Computed properties of Zn2CrS4 (P1)

This crystal was derived from Cu2CrS4 (I-42m; itself a constructed crystal) by replacing Cu by Zn, then rearranging the Cr and Zn atoms into a pattern of space group P1.

How was it computed?
Structure relaxed by rev-vdW-DF2 in the program VASP. Also run on that structure: the hybrid HSE06 (VASP) and r2SCAN+rVV10 (VASP).

Computing times, on virtual CPUs of a shared AMD EPYC server
Method | k-points | One run
rev-vdW-DF2 (VASP) | 5×5×4 | not given
r2SCAN+rVV10 (VASP) | 5×5×4 | not given
HSE06 (VASP) | 3×3×2 | not given
PBEsol+DMFT (w2dynamics) | 6×6×4 | 17 min on 16 CPUs
One run is the wall time to compute the 14-atom cell from scratch, at fixed geometry with those k-points, plus any analysis of its bands, orbitals and charges, which differs between methods. DMFT's k-points and times are for primitive cells, which can have fewer atoms, and one run covers its bands and all the iterations of its loop.

The formation energy's elemental references include the S8 molecule. Bulk Zn2CrS4 (P1 order) was computed with parallel spins. At its relaxed geometry under rev-vdW-DF2, one antiparallel start ends about 35 meV per magnetic atom lower, so the moment, gap and stability given are not the ground state's.

Where are the atoms?
The crystal is triclinic (P1). Its primitive cell in POSCAR format:
Zn2CrS4
1.0
-2.694 2.7426 4.8134
2.7458 -2.84 4.898
5.4443 5.5863 -0.018
S Cr Zn
8 2 4
Direct
0.8979 0.3586 0.0116
0.3954 0.8792 0.506
0.4053 0.3694 0.2293
0.8554 0.8601 0.7873
0.3436 0.9189 0.005
0.8974 0.3497 0.4793
0.8496 0.8882 0.237
0.3637 0.37 0.7424
0.9886 0.004 0.0056
0.7581 0.2483 0.2442
0.5088 0.5015 0.4976
0.2495 0.747 0.7482
0.2465 0.7685 0.2635
0.74 0.2366 0.7431

What is known of its stability?
In rev-vdW-DF2 another ordering, of space group Fmm2, lies 46 meV/atom lower.

What does the calculation predict?
Band gap (eV): rev-vdW-DF2 gives 0.00, HSE06 gives 1.08, r2SCAN+rVV10 gives 0.00
Formation energy (eV/atom): rev-vdW-DF2 gives −0.544
Spin moment per atom (μB): rev-vdW-DF2 gives 0.14, HSE06 gives 0.14, r2SCAN+rVV10 gives 0.29
Volume per atom (Å³): rev-vdW-DF2 gives 21.08

It has no band gap in rev-vdW-DF2. Dynamical mean-field theory (PBEsol+DMFT in w2dynamics; U = 4.5 eV and J = 0.7 eV on Cr d; a static U of 3 eV on S p) describes the paramagnet at 600 K. Such results depend on U and J, and some true Mott insulators stay metals. The paramagnet is a bad metal with frozen moments, and no quasiparticles at the Fermi level. It has unscreened d moments of up to 1.3 μB.